Relaxed structures from a DFT study of Sb substituting for Si at the Σ5 (210)[001] symmetric tilt grain boundary in fluorite NiSi2

They can include metastable forms and reference structures, such as a clean host or a free molecule. Learned potentials proposed many of the starting structures, and made any amorphous part.

A periodic cell (Ni84SbSi167), relaxed in r2SCAN with the first 42 atoms held:
252
Lattice="10.7722 0 0 5.3861 12.0437 0 0 0 25.7388" pbc="T T T"
Si 12.147 4.046 0.102
Si 4.014 4.057 0.12
Ni 2.696 5.966 0.09
Si 9.455 10.068 0.102
Si 12.093 10.079 0.12
Ni 10.775 11.988 0.09
Si 9.263 4.115 0.163
Si 6.57 10.136 0.163
Si 6.797 3.93 0.279
Si 14.876 9.952 0.279
Ni 10.621 0.058 0.409
Ni 7.928 6.08 0.409
Si 1.195 1.73 1.262
Si 4.316 1.717 1.298
Si 9.155 1.817 1.287
Si 12.395 7.739 1.298
Si 6.462 7.84 1.287
Si 9.274 7.751 1.262
Ni 6.696 1.787 1.36
Ni 4.003 7.809 1.36
Ni 10.716 3.628 1.915
Ni 8.023 9.65 1.915
Ni 5.268 3.761 1.99
Ni 13.347 9.783 1.99
Si 3.988 5.501 23.761
Si 6.817 5.533 23.784
Si 9.336 5.643 23.813
Si 12.13 5.596 23.805
Si 12.068 11.523 23.761
Si 9.437 11.618 23.805
Si 14.896 11.555 23.784
Si 6.643 11.665 23.813
Ni 5.478 3.757 24.126
Ni 10.667 3.772 24.136
Ni 7.974 9.794 24.136
Ni 13.557 9.779 24.126
Si 9.615 1.795 24.716
Si 6.922 7.817 24.716
Si 6.573 1.77 24.83
Si 3.88 7.792 24.83
Si 2.765 2.062 25.245
Si 10.844 8.084 25.245
Si 12.137 5.444 2.296
Si 3.983 5.642 2.28
Si 9.443 11.465 2.3
Si 12.06 11.661 2.283
Si 6.717 5.473 2.419
Si 9.37 5.47 2.355
Si 6.676 11.491 2.352
Si 14.799 11.492 2.419
Ni 2.697 1.206 3.01
Ni 10.777 7.228 3.006
Ni 8.149 1.211 3.213
Ni 5.456 7.239 3.217
Si 6.716 2.988 3.59
Si 12.111 3.01 3.639
Si 9.417 9.026 3.639
Si 14.791 9.013 3.594
Si 4.005 3.023 3.683
Si 9.443 3.016 3.726
Si 6.756 9.037 3.73
Si 12.086 9.045 3.686
Ni 2.657 4.87 4.124
Ni 10.732 10.881 4.129
Ni 8.097 4.838 4.191
Ni 5.405 10.857 4.193
Si 1.381 0.575 4.817
Si 4.025 0.598 4.822
Si 9.456 6.608 4.823
Si 12.099 6.627 4.819
Si 6.722 0.569 4.859
Si 9.454 0.569 4.895
Si 4.03 6.604 4.867
Si 6.77 6.6 4.895
Ni 5.378 2.371 5.47
Ni 10.819 2.381 5.483
Ni 8.14 8.401 5.491
Ni 13.45 8.401 5.481
Si 4.046 4.226 5.945
Si 6.73 4.184 5.98
Si 9.443 4.2 6.004
Si 12.146 4.229 5.978
Si 6.752 10.211 6.004
Si 9.46 10.233 5.99
Si 12.092 10.234 5.974
Si 14.817 10.201 5.987
Ni 10.78 5.998 6.622
Ni 8.109 11.988 6.629
Ni 5.388 5.969 6.659
Ni 13.45 11.972 6.654
Si 1.377 1.7 7.18
Si 9.418 1.725 7.23
Si 6.745 7.758 7.235
Si 6.729 1.74 7.265
Si 4.073 1.75 7.283
Si 4.038 7.768 7.273
Si 9.447 7.781 7.263
Si 12.138 7.804 7.285
Ni 2.766 3.62 7.698
Ni 8.077 3.573 7.743
Ni 5.403 9.578 7.749
Ni 10.785 9.62 7.773
Si 9.432 5.373 8.422
Si 12.119 5.464 8.403
Si 6.756 11.362 8.427
Si 9.428 11.393 8.444
Si 6.723 5.332 8.463
Si 4.087 5.354 8.501
Si 14.771 11.298 8.453
Si 12.159 11.354 8.499
Ni 10.702 1.007 9.009
Ni 8.075 7.134 9.021
Ni 5.422 1.094 9.083
Ni 13.491 7.155 9.093
Si 9.339 2.914 9.538
Si 6.749 8.947 9.54
Si 6.763 2.931 9.644
Sb 12.095 2.964 9.581
Si 4.085 8.961 9.648
Si 9.415 8.983 9.558
Si 12.105 8.992 9.649
Si 4.134 2.951 9.662
Ni 8.086 10.767 10.249
Ni 5.435 4.721 10.285
Ni 10.707 4.861 10.293
Ni 13.493 10.721 10.283
Si 4.13 0.482 10.919
Si 6.817 6.412 10.937
Si 12.18 6.567 10.918
Si 1.238 0.429 11.004
Si 6.727 0.411 10.959
Si 9.495 0.368 10.966
Si 4.025 6.443 10.958
Si 9.291 6.547 10.956
Ni 8.166 2.245 11.301
Ni 5.49 8.262 11.276
Ni 10.67 8.296 11.272
Ni 2.691 2.198 11.36
Si 9.197 4.242 11.884
Si 6.566 10.203 11.871
Si 9.57 10.266 11.985
Si 12.235 4.327 12.078
Si 5.311 3.965 12.399
Si 13.387 9.971 12.389
Ni 5.406 0.033 12.995
Si 9.607 1.907 13.044
Si 6.697 1.975 13.001
Ni 13.482 6.1 13.046
Si 4.025 8.005 12.99
Si 12.14 7.988 13.008
Si 4.115 1.945 13.058
Si 6.885 7.921 13.055
Si 1.28 2.097 13.18
Si 9.365 8.104 13.172
Ni 8.229 5.975 13.336
Ni 5.548 11.952 13.296
Si 14.958 10.303 14.147
Si 9.709 4.205 14.181
Si 3.775 4.295 14.199
Si 6.888 4.291 14.154
Si 7.017 10.21 14.179
Ni 9.464 10.247 14.25
Si 11.854 10.315 14.193
Ni 12.172 4.238 14.304
Ni 8.145 2.391 14.798
Ni 5.447 8.415 14.809
Ni 2.815 2.254 14.888
Ni 10.892 8.279 14.879
Si 4.1 0.37 15.188
Si 9.488 0.543 15.236
Si 6.726 0.571 15.197
Si 12.175 6.411 15.206
Si 4.027 6.598 15.197
Si 1.363 0.539 15.306
Si 6.786 6.568 15.256
Si 9.445 6.567 15.325
Ni 5.385 4.807 15.906
Ni 13.466 10.828 15.901
Ni 10.699 4.802 16.125
Ni 8.013 10.82 16.111
Si 1.367 3.023 16.496
Si 6.746 3.009 16.531
Si 4.051 9.031 16.534
Si 9.446 9.043 16.485
Si 4.077 2.989 16.585
Si 9.404 2.998 16.622
Si 6.713 9.023 16.625
Si 12.158 9.009 16.578
Ni 5.431 1.15 17.026
Ni 13.511 7.175 17.037
Ni 10.753 1.173 17.079
Ni 8.059 7.201 17.09
Si 4.059 5.41 17.718
Si 6.702 5.429 17.722
Si 12.14 11.431 17.713
Si 14.781 11.451 17.719
Si 9.386 5.441 17.796
Si 12.133 5.439 17.766
Si 6.699 11.461 17.787
Si 9.44 11.459 17.76
Ni 2.709 3.634 18.374
Ni 8.021 3.634 18.386
Ni 5.33 9.659 18.386
Ni 10.789 9.655 18.365
Si 1.341 1.832 18.877
Si 4.061 1.8 18.869
Si 6.707 1.794 18.883
Si 9.404 1.815 18.888
Si 4.018 7.818 18.887
Si 6.709 7.839 18.893
Si 12.138 7.823 18.872
Si 9.422 7.856 18.881
Ni 8.062 0.025 19.52
Ni 2.699 0.055 19.549
Ni 5.37 6.047 19.522
Ni 10.777 6.078 19.555
Si 6.704 4.261 20.149
Si 9.414 4.285 20.128
Si 6.723 10.309 20.127
Si 14.783 10.285 20.148
Si 4.024 4.25 20.173
Si 12.12 4.267 20.158
Si 9.428 10.288 20.154
Si 12.103 10.271 20.169
Ni 10.748 2.449 20.634
Ni 8.056 8.474 20.636
Ni 5.374 2.417 20.653
Ni 13.454 8.441 20.654
Si 6.728 0.641 21.315
Si 1.35 0.699 21.34
Si 9.403 0.66 21.304
Si 4.034 6.663 21.316
Si 6.712 6.682 21.306
Si 9.428 6.722 21.342
Si 4.008 0.674 21.376
Si 12.087 6.697 21.378
Ni 8.074 4.925 21.907
Ni 5.381 10.947 21.906
Ni 2.677 4.902 21.956
Ni 10.757 10.923 21.953
Si 6.746 3.056 22.432
Si 9.397 3.096 22.414
Si 6.703 9.119 22.415
Si 14.825 9.079 22.432
Si 4.041 3.049 22.515
Si 12.08 3.085 22.513
Si 9.387 9.108 22.514
Si 12.12 9.071 22.516
Ni 2.654 1.309 23.139
Ni 8.071 1.268 23.114
Ni 5.378 7.29 23.113
Ni 10.733 7.331 23.14

A slab (Ni84SbSi167), relaxed in r2SCAN with the first 42 atoms held:
252
Lattice="10.7722 0 0 5.3861 12.0437 0 0 0 38.74" pbc="T T F"
Si 4.012 5.509 17.195
Si 6.872 5.541 17.186
Si 9.374 5.605 17.165
Si 12.158 5.59 17.237
Si 12.091 11.531 17.195
Si 6.681 11.626 17.165
Si 9.465 11.612 17.237
Si 14.951 11.562 17.186
Ni 5.518 3.776 17.561
Ni 10.69 3.77 17.592
Ni 7.997 9.792 17.592
Ni 13.597 9.798 17.561
Si 9.658 1.778 18.172
Si 6.965 7.8 18.172
Si 6.601 1.78 18.279
Si 3.908 7.803 18.279
Si 2.777 2.06 18.673
Si 10.856 8.082 18.673
Si 12.164 4.05 19.293
Si 4.039 4.059 19.288
Ni 2.717 5.968 19.281
Si 9.471 10.072 19.293
Si 12.118 10.081 19.288
Ni 10.796 11.989 19.281
Si 9.286 4.133 19.361
Si 6.593 10.155 19.361
Si 6.804 3.947 19.474
Si 14.883 9.969 19.474
Ni 10.624 0.05 19.753
Ni 7.931 6.073 19.753
Si 1.223 1.742 20.458
Si 4.324 1.721 20.476
Ni 6.716 1.801 20.549
Si 9.167 1.834 20.487
Si 12.403 7.743 20.476
Ni 4.023 7.823 20.549
Si 9.302 7.764 20.458
Si 6.474 7.856 20.487
Ni 10.736 3.636 21.116
Ni 8.043 9.658 21.116
Ni 5.267 3.76 21.173
Ni 13.346 9.782 21.173
Si 9.516 1.738 6.508
Si 6.82 7.758 6.506
Si 1.12 2.015 6.762
Si 9.195 8.042 6.765
Ni 8.136 5.954 7.136
Ni 5.444 11.974 7.136
Si 9.696 4.136 7.478
Si 6.623 4.196 7.548
Si 7.005 10.156 7.478
Si 14.7 10.218 7.548
Si 4.099 4.177 7.629
Si 12.177 10.2 7.63
Ni 12.168 4.109 7.697
Ni 9.48 10.133 7.698
Ni 8.035 2.371 8.142
Ni 5.341 8.392 8.142
Ni 2.886 2.254 8.202
Ni 10.964 8.275 8.202
Si 4.139 0.37 8.55
Si 12.217 6.391 8.549
Si 6.695 0.512 8.589
Si 4.002 6.533 8.588
Si 1.441 0.541 8.798
Si 9.407 0.557 8.764
Si 6.714 6.58 8.764
Si 9.519 6.563 8.798
Ni 5.393 4.84 9.512
Ni 10.761 4.782 9.516
Ni 8.068 10.804 9.516
Ni 13.471 10.861 9.512
Si 1.408 3.006 9.841
Si 9.488 9.028 9.842
Si 6.736 3.007 9.899
Si 9.411 2.984 9.894
Si 4.043 9.029 9.899
Si 6.717 9.006 9.893
Si 4.092 2.992 9.951
Si 12.171 9.013 9.951
Ni 5.422 1.169 10.507
Ni 13.501 7.19 10.506
Ni 10.791 1.21 10.558
Ni 8.098 7.232 10.557
Si 4.043 5.434 11.184
Si 6.76 5.442 11.184
Si 9.427 5.427 11.175
Si 12.16 5.429 11.154
Si 6.734 11.449 11.175
Si 9.467 11.451 11.155
Si 12.122 11.456 11.185
Si 14.839 11.464 11.184
Ni 8.084 3.612 11.747
Ni 5.391 9.634 11.746
Ni 2.722 3.621 11.784
Ni 10.802 9.643 11.785
Si 1.361 1.84 12.322
Si 4.071 1.803 12.291
Si 6.747 1.801 12.296
Si 9.442 1.827 12.322
Si 4.054 7.822 12.295
Si 6.749 7.849 12.322
Si 12.15 7.824 12.291
Si 9.441 7.861 12.321
Ni 2.719 0.043 12.958
Ni 8.092 0.036 12.978
Ni 5.399 6.058 12.977
Ni 10.798 6.064 12.957
Si 6.736 4.249 13.523
Si 9.454 4.261 13.516
Si 6.76 10.282 13.516
Si 14.816 10.271 13.523
Si 4.057 4.248 13.58
Si 12.136 4.256 13.565
Si 9.443 10.278 13.565
Si 12.136 10.269 13.581
Ni 5.409 2.419 14.076
Ni 10.776 2.452 14.103
Ni 13.489 8.44 14.076
Ni 8.083 8.474 14.102
Si 1.378 0.691 14.747
Si 9.429 0.666 14.745
Si 6.736 6.688 14.745
Si 9.457 6.713 14.747
Si 6.756 0.647 14.756
Si 4.039 0.673 14.778
Si 4.063 6.668 14.756
Si 12.118 6.694 14.777
Ni 8.097 4.904 15.271
Ni 5.404 10.926 15.271
Ni 2.702 4.897 15.369
Ni 10.781 10.92 15.37
Si 4.079 3.054 15.94
Si 6.773 3.056 15.856
Si 9.421 3.098 15.859
Si 4.08 9.078 15.856
Si 6.728 9.12 15.859
Si 12.159 9.075 15.94
Si 12.105 3.087 15.955
Si 9.412 9.11 15.955
Ni 2.688 1.305 16.555
Ni 8.096 1.273 16.566
Ni 5.403 7.295 16.565
Ni 10.767 7.327 16.555
Si 12.158 5.448 21.509
Si 3.999 5.646 21.485
Si 9.459 11.474 21.505
Si 12.083 11.672 21.485
Si 9.383 5.472 21.583
Si 6.691 11.495 21.582
Si 6.715 5.462 21.666
Si 14.79 11.487 21.664
Ni 2.712 1.219 22.194
Ni 10.795 7.236 22.195
Ni 8.161 1.232 22.429
Ni 5.466 7.247 22.426
Si 6.722 3.007 22.784
Si 9.436 9.033 22.838
Si 14.804 9.027 22.775
Si 1.351 3.009 22.852
Si 4.016 3.033 22.878
Si 9.467 3.027 22.944
Si 6.768 9.049 22.929
Si 12.091 9.056 22.869
Ni 8.107 4.834 23.443
Ni 2.671 4.863 23.37
Ni 5.411 10.859 23.436
Ni 10.749 10.897 23.353
Si 1.386 0.603 24.017
Si 4.034 0.625 24.003
Si 9.47 6.617 24.017
Si 12.115 6.638 24.006
Si 6.738 0.593 24.078
Si 9.473 0.593 24.116
Si 4.046 6.606 24.077
Si 6.778 6.609 24.112
Ni 5.387 2.394 24.643
Ni 13.468 8.416 24.629
Ni 10.845 2.387 24.718
Ni 8.157 8.412 24.685
Si 4.045 4.209 25.211
Si 6.741 4.178 25.233
Si 9.458 4.198 25.248
Si 12.163 4.22 25.23
Si 6.772 10.22 25.226
Si 12.129 10.238 25.174
Si 14.815 10.204 25.215
Si 9.462 10.251 25.205
Ni 10.806 6.007 25.801
Ni 8.105 12.038 25.79
Ni 5.392 5.97 25.886
Ni 13.473 11.996 25.876
Si 4.078 1.774 26.45
Si 4.04 7.788 26.433
Si 6.76 7.772 26.443
Si 12.15 7.801 26.428
Si 9.444 1.746 26.482
Si 1.382 1.75 26.5
Si 6.738 1.781 26.456
Si 9.471 7.781 26.461
Ni 2.743 3.572 27.026
Ni 8.095 3.551 27.013
Ni 5.404 9.572 26.984
Ni 10.823 9.615 26.969
Si 9.426 5.375 27.592
Si 12.165 5.388 27.589
Si 6.735 11.396 27.575
Si 9.479 11.419 27.561
Si 6.743 5.338 27.697
Si 4.066 5.374 27.716
Si 14.819 11.349 27.673
Si 12.148 11.382 27.675
Ni 5.424 1.161 28.23
Ni 8.099 7.137 28.195
Ni 13.477 7.189 28.205
Ni 10.766 1.084 28.253
Si 1.327 2.931 28.815
Si 6.782 8.94 28.804
Si 9.446 8.94 28.786
Si 12.095 8.956 28.841
Si 4.056 2.948 28.906
Si 9.452 2.945 28.858
Si 4.072 8.942 28.853
Si 6.767 2.986 28.965
Ni 10.795 4.763 29.237
Ni 8.121 10.755 29.192
Ni 5.391 4.757 29.435
Ni 13.482 10.717 29.411
Si 3.98 0.491 29.975
Si 6.829 0.532 30.02
Si 12.092 6.507 29.988
Si 6.787 6.546 30.097
Si 4.099 6.626 30.109
Si 1.288 0.364 30.217
Si 9.48 0.486 30.178
Si 9.32 6.422 30.23
Ni 5.494 8.43 30.549
Ni 2.574 2.238 30.551
Ni 8.193 2.323 30.625
Ni 10.698 8.274 30.553
Si 9.579 4.117 31.192
Si 12.032 4.09 31.177
Si 6.967 10.128 31.152
Si 9.364 10.136 31.159
Si 4.052 3.995 31.281
Si 12.021 10.052 31.267
Ni 2.662 5.832 31.637
Ni 10.767 11.94 31.612
Sb 14.679 10.142 31.698
Si 6.501 1.909 32.072
Si 12.254 7.679 32.214
Si 4.119 1.732 32.26

A slab (Ni84SbSi167), relaxed in r2SCAN with the first 42 atoms held:
252
Lattice="10.7722 0 0 5.3861 12.0437 0 0 0 38.74" pbc="T T F"
Si 4.012 5.509 17.195
Si 6.872 5.541 17.186
Si 9.374 5.605 17.165
Si 12.158 5.59 17.237
Si 12.091 11.531 17.195
Si 6.681 11.626 17.165
Si 9.465 11.612 17.237
Si 14.951 11.562 17.186
Ni 5.518 3.776 17.561
Ni 10.69 3.77 17.592
Ni 7.997 9.792 17.592
Ni 13.597 9.798 17.561
Si 9.658 1.778 18.172
Si 6.965 7.8 18.172
Si 6.601 1.78 18.279
Si 3.908 7.803 18.279
Si 2.777 2.06 18.673
Si 10.856 8.082 18.673
Si 12.164 4.05 19.293
Si 4.039 4.059 19.288
Ni 2.717 5.968 19.281
Si 9.471 10.072 19.293
Si 12.118 10.081 19.288
Ni 10.796 11.989 19.281
Si 9.286 4.133 19.361
Si 6.593 10.155 19.361
Si 6.804 3.947 19.474
Si 14.883 9.969 19.474
Ni 10.624 0.05 19.753
Ni 7.931 6.073 19.753
Si 1.223 1.742 20.458
Si 4.324 1.721 20.476
Ni 6.716 1.801 20.549
Si 9.167 1.834 20.487
Si 12.403 7.743 20.476
Ni 4.023 7.823 20.549
Si 9.302 7.764 20.458
Si 6.474 7.856 20.487
Ni 10.736 3.636 21.116
Ni 8.043 9.658 21.116
Ni 5.267 3.76 21.173
Ni 13.346 9.782 21.173
Si 9.518 1.738 6.509
Si 6.819 7.758 6.507
Si 1.121 2.015 6.762
Si 9.193 8.045 6.767
Ni 8.136 5.955 7.138
Ni 5.445 11.974 7.138
Si 9.696 4.137 7.48
Si 6.625 4.196 7.55
Si 7.006 10.155 7.478
Si 14.701 10.218 7.549
Si 4.102 4.177 7.629
Si 12.178 10.2 7.631
Ni 12.165 4.108 7.697
Ni 9.482 10.135 7.699
Ni 8.036 2.371 8.144
Ni 5.341 8.392 8.143
Ni 2.886 2.256 8.202
Ni 10.964 8.276 8.203
Si 4.139 0.372 8.552
Si 6.696 0.512 8.59
Si 12.217 6.392 8.55
Si 4.002 6.532 8.588
Si 1.442 0.542 8.798
Si 9.408 0.557 8.765
Si 6.714 6.58 8.765
Si 9.52 6.563 8.799
Ni 5.394 4.839 9.513
Ni 10.761 4.782 9.517
Ni 8.069 10.804 9.516
Ni 13.472 10.862 9.513
Si 1.408 3.007 9.841
Si 9.488 9.029 9.843
Si 6.737 3.007 9.9
Si 9.412 2.984 9.895
Si 4.043 9.029 9.9
Si 6.718 9.006 9.894
Si 4.093 2.992 9.952
Si 12.172 9.013 9.952
Ni 5.422 1.169 10.508
Ni 13.502 7.19 10.507
Ni 10.792 1.21 10.558
Ni 8.099 7.233 10.558
Si 4.044 5.434 11.184
Si 6.761 5.443 11.185
Si 9.427 5.427 11.175
Si 12.16 5.43 11.155
Si 6.735 11.449 11.175
Si 9.467 11.451 11.155
Si 12.123 11.456 11.185
Si 14.839 11.465 11.185
Ni 8.085 3.613 11.748
Ni 5.392 9.635 11.748
Ni 2.723 3.621 11.784
Ni 10.802 9.643 11.785
Si 1.362 1.84 12.322
Si 4.071 1.803 12.291
Si 6.748 1.801 12.296
Si 9.443 1.827 12.323
Si 4.055 7.823 12.296
Si 6.749 7.849 12.323
Si 12.151 7.825 12.291
Si 9.441 7.862 12.322
Ni 2.72 0.043 12.958
Ni 8.092 0.036 12.978
Ni 5.399 6.058 12.978
Ni 10.799 6.065 12.957
Si 6.737 4.249 13.524
Si 9.454 4.261 13.517
Si 6.761 10.283 13.517
Si 14.816 10.271 13.523
Si 4.057 4.248 13.581
Si 12.136 4.256 13.565
Si 9.443 10.278 13.566
Si 12.137 10.27 13.581
Ni 5.41 2.419 14.077
Ni 10.777 2.452 14.103
Ni 13.489 8.441 14.076
Ni 8.084 8.474 14.102
Si 1.378 0.692 14.747
Si 9.43 0.666 14.745
Si 6.736 6.688 14.745
Si 9.457 6.713 14.747
Si 6.756 0.647 14.756
Si 4.039 0.672 14.778
Si 4.064 6.669 14.756
Si 12.118 6.694 14.777
Ni 8.098 4.905 15.271
Ni 5.405 10.926 15.271
Ni 2.702 4.897 15.369
Ni 10.781 10.919 15.37
Si 4.079 3.054 15.94
Si 6.773 3.056 15.857
Si 9.421 3.099 15.859
Si 4.08 9.078 15.856
Si 6.729 9.12 15.859
Si 12.159 9.075 15.94
Si 12.105 3.088 15.955
Si 9.412 9.109 15.955
Ni 2.688 1.305 16.555
Ni 8.096 1.273 16.565
Ni 5.403 7.295 16.565
Ni 10.767 7.327 16.555
Si 12.157 5.448 21.508
Si 4.001 5.647 21.486
Si 9.463 11.471 21.504
Si 12.082 11.67 21.485
Si 9.383 5.471 21.585
Si 6.69 11.493 21.586
Si 6.712 5.464 21.666
Si 14.791 11.486 21.665
Ni 2.716 1.215 22.196
Ni 10.795 7.237 22.195
Ni 8.158 1.229 22.426
Ni 5.462 7.25 22.424
Si 1.356 3.011 22.842
Si 6.723 3.005 22.782
Si 9.435 9.033 22.841
Si 14.8 9.026 22.784
Si 4.017 3.032 22.876
Si 9.463 3.027 22.934
Si 6.769 9.048 22.932
Si 12.095 9.053 22.878
Ni 8.105 4.834 23.442
Ni 2.673 4.867 23.362
Ni 5.412 10.852 23.442
Ni 10.752 10.891 23.358
Si 1.388 0.596 24.015
Si 4.038 0.62 24.005
Si 9.47 6.619 24.017
Si 12.118 6.641 24.005
Si 6.738 0.59 24.079
Si 9.474 0.591 24.11
Si 4.044 6.613 24.08
Si 6.777 6.614 24.109
Ni 5.388 2.394 24.643
Ni 10.852 2.387 24.69
Ni 8.155 8.411 24.687
Ni 13.465 8.415 24.651
Si 4.048 4.213 25.194
Si 6.741 4.182 25.232
Si 9.465 4.191 25.238
Si 12.162 4.218 25.22
Si 6.765 10.213 25.244
Si 9.465 10.243 25.213
Si 12.128 10.238 25.189
Si 14.82 10.202 25.233
Ni 10.809 6.003 25.79
Ni 8.109 12.028 25.788
Ni 5.39 5.98 25.872
Ni 13.474 11.998 25.871
Si 4.071 1.769 26.444
Si 6.75 7.781 26.448
Si 1.394 1.758 26.469
Si 6.739 1.774 26.456
Si 9.447 1.752 26.452
Si 4.043 7.798 26.465
Si 9.476 7.779 26.46
Si 12.152 7.789 26.456
Ni 8.103 3.547 27.004
Ni 2.745 3.579 27.003
Ni 5.399 9.572 27.013
Ni 10.822 9.603 26.987
Si 9.43 5.38 27.584
Si 12.164 5.391 27.59
Si 6.729 11.401 27.587
Si 9.468 11.404 27.577
Si 6.752 5.334 27.67
Si 4.068 5.364 27.681
Si 12.151 11.379 27.678
Si 14.826 11.362 27.683
Ni 10.786 1.121 28.195
Ni 5.411 1.153 28.217
Ni 8.097 7.137 28.176
Ni 13.487 7.186 28.241
Si 1.333 2.942 28.802
Si 9.423 8.948 28.79
Si 4.047 2.934 28.88
Si 9.45 2.913 28.854
Si 6.775 2.962 28.945
Si 6.757 8.919 28.854
Si 12.133 8.971 28.873
Si 4.092 8.991 28.984
Ni 10.786 4.757 29.227
Ni 8.094 10.757 29.215
Ni 5.408 4.732 29.401
Ni 13.482 10.765 29.42
Si 3.961 0.491 29.978
Si 6.824 0.539 30.026
Si 12.078 6.497 30.041
Si 4.126 6.551 30.008
Si 9.495 0.494 30.111
Si 6.817 6.497 30.081
Si 1.233 0.37 30.215
Si 9.33 6.416 30.204
Ni 2.569 2.243 30.537
Ni 10.678 8.282 30.516
Ni 8.186 2.33 30.625
Ni 5.521 8.309 30.638
Si 4.086 3.996 31.234
Si 9.591 4.105 31.177
Si 12.037 4.101 31.172
Si 6.902 10.107 31.178
Si 9.353 10.14 31.158
Si 12.053 10.133 31.195
Ni 2.747 5.821 31.635
Ni 10.746 11.967 31.613
Si 6.488 1.919 32.055
Si 4.067 7.602 32.217
Si 4.111 1.761 32.252
Sb 12.218 7.905 32.68
